Relaxed structures: amorphous Hf39Ta27Nb23Zr11 oxide

A learned potential made each cell by melting and quenching, and DFT then relaxed it at 0 K.

A cell of the glass, with its volume free (Hf12Nb7O70Ta9Zr3), relaxed in r2SCAN+rVV10:
101
Lattice="11.1039 0 0 0 11.1039 0 0 0 11.1039" pbc="T T T"
O 9.913 7.235 0.22
O 5.872 0.029 0.4
Nb 7.268 9.927 0.377
Nb 9.517 2.938 0.462
Ta 3.201 2.689 0.72
O 1.162 6.096 0.802
O 6.892 8.102 0.799
O 5.114 2.664 0.885
O 10.163 1.387 1.143
O 1.222 3.355 1.058
O 10.954 9.857 1.177
O 3.117 9.953 1.233
O 7.665 2.648 1.334
Hf 2.356 7.944 1.477
O 9.726 4.373 1.623
O 5.72 6.231 1.729
Hf 10.541 6.19 1.939
O 8.116 10.404 1.914
O 2.544 1.657 2.324
O 3.372 4.033 2.306
O 8.867 7.432 2.629
Hf 9.984 10.97 2.565
O 3.311 6.617 2.75
Ta 6.943 7.45 2.812
O 0.578 7.558 2.824
Ta 4.685 5.176 3.002
Zr 2.452 10.837 3.113
Hf 7.234 2.145 3.247
Ta 1.47 3.365 3.168
O 5.848 8.845 3.323
O 1.266 5.219 3.408
O 2.367 8.84 3.377
O 5.748 3.576 3.521
O 0.576 0.397 3.734
O 6.264 0.56 3.807
O 9.025 1.217 3.818
O 6.511 5.998 3.94
O 9.918 9.557 3.996
O 10.02 5.905 4.126
O 10.91 3.127 4.17
Ta 1.959 6.985 4.276
O 7.938 3.612 4.469
Ta 9.734 7.822 4.593
O 3.697 10.877 4.601
O 2.444 3.026 4.693
Zr 5.488 10.2 4.836
O 4.374 5.118 4.925
O 7.843 7.95 4.907
O 3.525 7.527 5.224
Zr 10.52 1.227 5.341
Hf 9.603 4.334 5.351
Nb 6.388 4.575 5.383
O 0.573 7.803 5.388
O 1.892 5.654 5.954
O 8.008 5.315 6.25
O 6.024 3.09 6.438
O 9.415 2.596 6.502
O 5.955 0.288 6.55
O 5.821 6.184 6.57
O 9.659 7.347 6.611
O 9.945 10.842 6.565
O 0.754 2.044 6.668
Hf 2.244 3.515 6.661
O 5.865 8.859 6.651
Nb 3.904 6.374 6.762
O 10.727 4.813 7.024
Hf 7.549 7.294 6.986
O 3.479 1.969 7.108
Hf 0.456 6.668 7.171
O 3.693 4.682 7.464
O 2.365 7.623 7.465
Nb 5.178 1.771 7.592
O 8.087 9.148 7.822
Ta 6.357 10.068 8.072
Hf 10.649 2.875 8.16
Ta 9.449 10.625 8.343
O 7.661 0.334 8.542
O 1.392 3.634 8.545
O 4.375 6.944 8.739
O 4.965 0.224 8.817
O 7.145 6.911 8.9
O 10.714 9.186 8.864
O 10.317 1.069 8.994
O 5.582 2.748 9.172
O 1.106 6.381 9.15
O 3.051 9.571 9.228
Ta 2.67 7.781 9.372
O 5.903 9.179 9.798
O 8.225 2.857 10.081
O 10.542 3.774 10.103
Hf 5.814 6.984 10.317
Hf 1.261 4.692 10.423
O 8.857 9.955 10.406
O 3.145 4.124 10.586
Hf 4.071 10.615 10.611
O 3.089 1.193 10.689
Nb 6.468 3.231 10.743
O 6.307 5.027 10.663
O 1.365 8.407 10.795
Nb 10.583 8.833 10.769
O 3.762 7.48 11.061

A cell of the glass, with its volume free (Hf12Nb7O67Ta7Zr4), relaxed in r2SCAN+rVV10:
97
Lattice="10.6942 0 0 0 10.6942 0 0 0 10.6942" pbc="T T T"
O 2.388 8.479 0.137
Hf 9.25 9.695 0.096
O 2.007 1.216 0.434
O 9.914 7.743 0.421
O 10.528 3.367 0.512
O 7.172 9.197 0.486
O 6.265 0.869 0.686
O 4.611 6.968 0.682
O 6.438 4.747 0.768
Zr 4.223 4.799 0.815
Ta 0.075 1.452 1.036
O 0.438 10.145 1.234
Hf 2.642 10.069 1.189
O 8.951 0.863 1.303
O 3.797 2.902 1.388
O 2.074 5.023 1.672
O 9.591 5.29 1.919
O 4.597 9.327 1.942
Nb 0.539 4.269 2.233
O 8.775 9.248 2.17
Zr 7.186 10.588 2.216
O 6.927 6.894 2.279
Nb 5.182 7.489 2.399
O 0.819 2.411 2.567
Ta 7.942 5.341 2.785
O 4.573 5.549 2.824
O 1.992 8.664 2.899
O 3.036 0.398 2.967
Zr 10.501 8.974 2.999
O 5.571 1.034 3.228
Hf 3.843 2.19 3.203
O 7.455 3.628 3.266
O 6.372 9.074 3.728
O 0.227 10.63 3.9
O 4.17 7.813 4.029
Hf 4.408 9.995 4.021
O 7.947 0.406 4.148
O 0.234 7.294 4.097
O 0.183 4.438 4.169
O 5.166 3.279 4.378
O 2.713 3.426 4.411
O 8.469 6.086 4.351
Nb 2.14 7.844 4.647
Hf 6.866 2.176 4.667
Hf 4.158 4.976 4.796
O 8.999 2.464 4.966
O 9.153 9.033 4.976
O 2.497 6.081 5.053
Hf 9.874 0.554 5.4
O 3.583 1.155 5.428
O 5.753 0.18 5.52
O 0.803 1.996 5.52
O 3.04 9.404 5.512
Ta 7.226 9.469 5.504
O 5.667 5.906 5.701
Nb 10.227 3.662 5.751
Hf 9.562 7.128 5.783
Nb 2.502 2.54 6.171
O 0.904 7.917 6.273
O 7.563 7.686 6.363
O 6.814 2.548 6.597
O 9.583 5.181 6.553
O 5.506 8.861 6.59
O 8.188 0.019 6.663
O 3.481 4.154 6.751
O 0.381 10.514 6.888
Hf 4.265 10.611 7.041
O 1.048 3.719 7.209
Ta 5.755 7.011 7.159
O 9.612 2.312 7.414
O 3.914 6.757 7.638
Ta 1.083 9.095 7.796
O 3.161 1.52 7.895
O 9.656 7.524 7.854
Hf 7.757 1.552 7.988
Zr 2.291 5.178 8.203
O 2.918 9.428 8.178
O 5.775 0.597 8.287
O 6.35 5.773 8.513
O 1.569 7.169 8.698
Hf 10.586 3.1 9.07
O 0.339 5.145 9.211
O 5.362 8.587 9.22
O 8.162 3.149 9.342
O 0.001 9.192 9.335
O 2.006 3.234 9.443
O 7.964 10.638 9.368
Ta 10.361 6.951 9.472
Hf 3.603 7.664 9.595
O 10.444 1.243 9.827
O 4.735 3.305 9.81
Nb 7.273 4.756 9.793
Nb 3.43 2.016 9.878
O 3.327 5.569 9.853
O 8.683 5.848 9.904
Ta 6.081 10.284 10.004
O 4.054 0.155 10.331

A cell of the glass, with its volume free (Hf12Nb7O70Ta9Zr3), relaxed in r2SCAN+rVV10:
101
Lattice="11.002 0 0 0 11.002 0 0 0 11.002" pbc="T T T"
Nb 7.818 4.775 0.082
O 9.83 8.844 0.083
O 8.161 10.861 0.242
Zr 9.098 1.741 0.276
O 8.341 6.622 0.281
Nb 7.849 8.936 0.262
O 2.907 9.317 0.304
O 7.203 2.719 0.54
O 9.491 3.981 0.489
O 0.059 6.008 0.509
O 6.075 9.616 0.561
O 5.242 1.128 0.843
O 1.655 3.989 0.831
Hf 3.36 0.211 1.025
O 2.734 6.898 1.095
Zr 4.607 6.003 1.16
O 6.374 4.933 1.339
Ta 10.096 7.247 1.429
Hf 5.4 3.003 1.692
O 0.519 8.185 2.088
O 7.925 8.523 2.116
O 1.722 10.759 2.057
O 3.487 2.046 2.248
O 8.745 1.61 2.33
O 5.246 7.432 2.289
Hf 2.475 8.699 2.332
Ta 1.909 3.12 2.423
O 0.527 1.917 2.476
O 3.932 4.632 2.541
O 4.176 9.992 2.522
Hf 5.984 9.181 2.715
O 9.511 6.255 2.899
O 9.89 10.373 3.249
O 6.217 3.11 3.528
Hf 0.727 0.242 3.794
Ta 8.686 0.595 3.845
O 1.553 4.359 3.776
O 6.733 0.108 3.863
O 3.013 7.458 3.979
O 1.777 9.537 4.098
Hf 3.116 5.42 4.325
O 10.032 3.849 4.417
O 0.414 6.815 4.583
Ta 9.663 5.707 4.744
O 5.741 8.93 4.716
O 7.785 5.226 4.809
O 5.12 6.036 4.802
O 1.766 1.586 4.921
Ta 6.112 4.384 4.926
O 10 1.371 4.974
O 4.061 3.743 5.086
Nb 1.478 8.1 5.421
O 0.039 9.661 5.641
O 8.209 10.097 5.669
O 9.019 7.343 5.792
Ta 6.091 10.778 5.765
Hf 4.624 7.723 5.905
O 4.366 0.581 6.019
Nb 10.617 3.065 6.099
Zr 3.041 2.442 6.198
O 2.707 6.388 6.177
O 3.053 9.042 6.314
O 10.482 5.129 6.443
Nb 9.505 8.995 6.397
O 6.295 3.684 6.595
O 1.472 3.787 6.563
O 6.951 1.056 6.777
O 9.089 3.043 7.098
O 0.591 7.618 7.115
O 5.472 9.471 7.097
O 0.286 1.657 7.502
Hf 1.209 5.693 7.531
O 5.497 6.958 7.47
Hf 3.529 10.407 7.8
O 3.856 3.829 7.873
O 2.936 1.395 8.019
Hf 7.33 2.733 8.028
O 9.615 9.448 8.259
O 1.476 10.437 8.66
O 3.448 8.563 8.766
Hf 5.53 8.251 8.918
O 10.77 5.239 8.962
O 5.541 2.107 9.144
Ta 1.06 1.444 9.168
O 1.729 3.349 9.308
O 7.44 4.404 9.338
O 2.276 5.964 9.283
O 5.024 10.475 9.269
Nb 3.798 2.972 9.432
O 8.071 1.482 9.452
O 7.402 8.469 9.484
Ta 10.94 9.572 9.568
O 0.911 8.047 9.921
O 10.639 2.539 10.08
Ta 2.726 7.553 10.234
Hf 6.352 0.567 10.315
O 10.86 0.273 10.408
Nb 0.295 4.364 10.449
O 4.748 7.014 10.357
O 2.709 1.356 10.465
O 4.389 3.928 10.97

A cell of the glass, with its volume free (Hf12Nb7O70Ta9Zr3), relaxed in r2SCAN+rVV10:
101
Lattice="11.1001 0 0 0 11.1001 0 0 0 11.1001" pbc="T T T"
Ta 5.81 5.313 0.125
Hf 3.407 7.99 0.25
O 3.548 1.988 0.338
O 0.089 3.185 0.346
Zr 0.684 5.975 0.337
O 2.261 9.618 0.28
O 7.544 0.042 0.365
Nb 5.254 1.293 0.388
Nb 0.182 1.308 0.841
O 9.806 5.456 0.924
O 4.495 4.493 1.078
O 10.763 10.41 1.152
O 5.11 10.721 1.187
O 8.486 3.449 1.277
O 2.195 6.921 1.256
Hf 2.624 3.547 1.384
Ta 8.02 1.564 1.496
O 6.841 5.949 1.619
Hf 6.836 9.558 1.573
O 4.924 8.14 1.693
O 6.171 2.191 1.767
O 1.555 1.824 1.913
O 1.092 4.77 2.223
O 9.805 1.244 2.309
Ta 8.426 5.198 2.263
O 8.715 9.193 2.591
O 7.395 0.289 2.875
Ta 10.193 10.431 3.137
O 3.137 3.797 3.328
O 2.677 8.824 3.325
O 9.072 6.498 3.439
Nb 4.455 8.407 3.517
O 0.937 10.757 3.452
O 6.464 8.989 3.684
O 7.978 4.14 3.753
Nb 1.24 4.817 4.141
O 5.152 1.701 4.228
O 4.364 10.251 4.272
Hf 8.354 8.166 4.448
O 10.384 8.898 4.413
O 9.714 0.405 4.628
O 10.62 4.446 4.554
O 1.221 6.593 4.626
Ta 2.413 10.429 4.56
Zr 6.349 0.029 4.66
Nb 4.102 3.059 4.828
O 4.453 7.069 4.754
O 2.643 1.102 5.189
O 5.166 4.473 5.21
Hf 8.74 5.099 5.339
O 7.234 6.632 5.322
O 7.444 1.354 5.524
O 2.125 3.73 5.546
O 9.789 6.798 5.9
Ta 0.278 7.832 5.942
O 1.896 9.283 5.933
O 7.943 9.578 5.896
Ta 9.273 1.593 6.078
Hf 5.455 6.216 6.314
O 8.937 3.428 6.361
O 0.03 1.71 6.609
O 5.317 10.847 6.562
O 4.156 2.573 6.825
Hf 1.877 2.182 6.906
O 10.429 9.041 7.169
O 1.277 7.083 7.296
O 6.796 4.963 7.402
O 3.7 5.857 7.43
O 5.109 7.894 7.514
O 8.908 0.519 7.597
Nb 4.852 1.032 7.701
Ta 8.705 9.499 7.708
O 2.873 0.657 7.967
O 6.539 1.959 8.032
Zr 2.974 7.937 8.015
O 7.864 7.93 8.26
O 2.019 3.453 8.392
Ta 6.9 3.707 8.753
O 6.992 10.321 8.758
O 1.643 9.448 8.883
O 8.722 3.018 8.991
Hf 3.157 4.839 9.06
Hf 6.178 8.539 9.239
Hf 8.134 0.818 9.497
O 5.102 4.178 9.539
O 9.509 10.165 9.509
O 4.774 0.584 9.621
O 4.138 9.142 9.565
O 10.673 4.998 9.708
O 2.63 6.851 9.671
Hf 2.836 10.817 9.826
O 7.501 4.812 10.301
O 1.001 0.572 10.374
O 5.131 6.818 10.416
Hf 0.145 9.547 10.39
O 6.799 2.141 10.468
Nb 9.611 3.864 10.582
O 2.194 4.622 10.849
O 11.059 7.697 10.783
O 9.403 1.608 10.937
O 7.009 8.548 11.044

A cell of the glass, with its volume free (Hf12Nb7O67Ta7Zr4), relaxed in r2SCAN+rVV10:
97
Lattice="10.817 0 0 0 10.817 0 0 0 10.817" pbc="T T T"
O 1.201 7.182 0.048
O 5.593 10.344 0.006
Hf 8.46 7.756 0.088
O 8.424 0.204 0.298
O 6.5 4.946 0.271
O 10.493 1.381 0.38
O 9.156 5.933 0.419
O 6.499 7.921 0.6
Ta 2.352 5.888 0.703
Nb 10.401 10.147 0.66
O 4.206 1.789 0.896
O 6.634 1.813 0.931
O 8.688 3.495 0.9
O 4.031 4.55 1.181
O 3.427 10.181 1.159
Hf 5.439 6.32 1.333
Ta 8.58 1.723 1.545
O 9.392 8.791 1.566
O 1.13 4.892 1.655
O 3.518 7.139 1.763
Ta 5.362 0.013 1.893
O 1.94 2.275 2.123
Zr 9.979 4.766 2.07
O 1.09 10.344 2.193
O 9.719 0.331 2.414
Ta 2.713 8.986 2.521
O 7.076 10.586 2.521
Zr 3.705 2.959 2.631
O 10.246 2.768 2.671
O 5.73 3.639 2.916
O 1.342 7.728 2.935
O 4.868 9.201 2.94
Ta 0.658 1.28 3.039
O 9.865 6.548 3.025
O 6.307 6.576 3.086
O 4.599 1.157 3.393
O 7.931 1.857 3.44
O 8.34 4.644 3.622
Hf 8.617 10.279 3.945
Nb 7.062 3.361 4.097
Hf 8.148 6.687 4.091
O 7.495 8.615 4.098
O 2.701 9.747 4.147
O 3.349 4.068 4.251
O 10.183 9.027 4.427
O 1.933 1.385 4.6
O 1.005 5.478 4.552
O 3.989 6.855 4.573
Nb 0.334 7.443 4.56
O 10.348 0.929 4.675
Hf 5.585 8.033 4.684
Nb 2.751 5.567 5.147
Hf 3.826 0.404 5.196
O 7.78 0.22 5.558
O 9.563 6.669 5.596
O 6.844 6.674 5.715
O 1.787 7.616 5.795
O 6.582 3.473 5.863
O 4.673 9.44 5.874
Ta 0.718 0.74 6.193
O 4.435 1.825 6.393
O 2.431 10.708 6.604
O 3.154 5.101 6.912
O 8.132 8.742 6.897
O 10.167 10.498 6.871
Hf 3.032 8.75 7.246
O 0.474 2.15 7.329
Zr 8.335 6.721 7.298
Nb 8.279 10.505 7.278
Hf 5.729 2.705 7.543
O 6.92 1.136 7.712
O 4.745 7.418 7.801
O 8.065 4.869 7.943
O 1.179 9.254 7.959
O 10.138 6.967 8.419
O 2.3 7.172 8.452
Ta 3.76 5.848 8.598
O 9.203 0.988 8.83
O 4.917 4.248 8.801
O 3.899 9.624 8.941
O 7.066 9.794 8.879
O 7.4 7.189 9.175
Nb 0.595 8.072 9.192
O 4.911 1.643 9.337
Nb 10.751 2 9.287
O 7.059 2.922 9.516
Hf 5.644 8.444 9.493
O 1.814 1.521 9.575
O 10.135 3.682 9.565
Hf 6.972 0.786 9.791
Hf 8.233 4.563 9.865
O 2.529 5.008 9.859
O 9.71 9.007 9.911
Zr 3.335 0.404 10.161
O 4.481 6.772 10.243
O 1.157 9.776 10.495
Hf 5.329 3.258 10.696

A cell of the glass, with its volume free (Hf12Nb7O70Ta9Zr3), relaxed in r2SCAN+rVV10:
101
Lattice="11.1398 0 0 0 11.1398 0 0 0 11.1398" pbc="T T T"
O 6.68 9.352 0.078
O 0.786 1.495 0.271
O 0.003 4.211 0.283
O 6.003 2.728 0.353
O 8.489 7.143 0.376
Zr 4.245 4.184 0.579
Ta 0.25 10.788 0.605
Hf 1.161 5.873 0.795
O 9.662 9.52 0.751
O 1.962 10.166 0.934
O 7.884 4.327 1.097
O 3.502 2.521 1.175
O 10.862 7.335 1.176
O 4.629 11.124 1.204
O 7.476 0.412 1.326
Ta 7.224 5.99 1.338
O 2.593 7.366 1.452
Nb 7.728 2.383 1.595
O 2.852 4.944 2.02
Hf 6.118 9.97 2.041
O 5.371 5.428 2.05
O 10.82 0.091 2.294
Nb 9.217 8.138 2.31
O 5.127 8.226 2.444
Nb 3.907 6.797 2.549
Hf 4.357 1.532 2.629
O 9.162 2.54 2.697
O 7.856 9.278 2.729
O 0.561 5.311 2.783
O 8.096 6.642 2.879
O 6.382 2.254 2.978
O 0.82 2.518 3.119
O 2.805 0.384 3.265
Nb 1.682 4.052 3.492
O 5.616 0.02 3.617
O 10.256 8.49 3.73
O 3.543 3.079 3.825
Hf 10.399 1.371 3.881
O 8.539 0.497 4.228
O 3.303 6.645 4.315
O 1.643 9.016 4.566
Nb 6.913 1.094 4.765
Ta 2.283 10.867 4.854
O 0.349 11.053 5.016
O 5.597 2.606 5.324
O 1.769 4.015 5.447
O 10.564 2.462 5.527
Hf 10.899 8.974 5.541
O 3.725 9.712 5.505
O 0.721 7.041 5.743
Zr 3.694 3.193 5.877
Hf 2.643 7.783 5.872
O 2.992 1.197 5.984
O 6.399 10.916 6.037
O 7.864 2.118 6.198
O 7.242 5.018 6.415
O 7.053 8.182 6.376
O 9.684 7.539 6.465
O 4.589 7.75 6.564
Ta 5.303 9.611 6.81
Ta 6.639 3.323 6.899
O 4.697 4.742 6.904
Hf 0.492 3.018 7.018
O 9.689 9.947 7.136
Hf 6.054 6.462 7.171
O 1.097 9.092 7.22
O 10.908 4.927 7.346
O 0.975 1.047 7.553
Nb 0.186 6.621 7.586
O 5 2.178 7.727
O 2.186 6.481 7.656
Ta 8.469 8.421 7.715
O 2.525 3.258 7.816
O 4.111 10.579 7.851
Hf 3.035 1.123 8.159
Zr 0.198 10.537 8.434
O 6.299 9.314 8.462
O 7.1 3.308 8.732
Hf 3.408 5.152 8.708
O 7.26 7.049 8.684
O 9.738 7.182 8.72
O 4.804 6.582 8.822
O 10.768 2.876 8.869
O 2.002 11.006 9.442
O 8.766 9.206 9.525
O 6.916 0.665 9.582
Ta 5.791 2.184 9.645
O 4.642 3.888 9.727
O 4.108 1.168 9.932
O 0.468 6.606 10.017
Nb 5.88 8.067 9.965
O 10.199 0.293 10.064
O 0.309 9.262 10.138
O 4.185 8.788 10.264
Ta 10.191 7.877 10.526
O 2.723 5.21 10.612
Ta 10.608 2.617 10.666
Hf 8.248 10.867 10.683
Hf 3.443 10.532 10.812
O 8.819 2.073 11.089
O 5.955 6.558 11.114
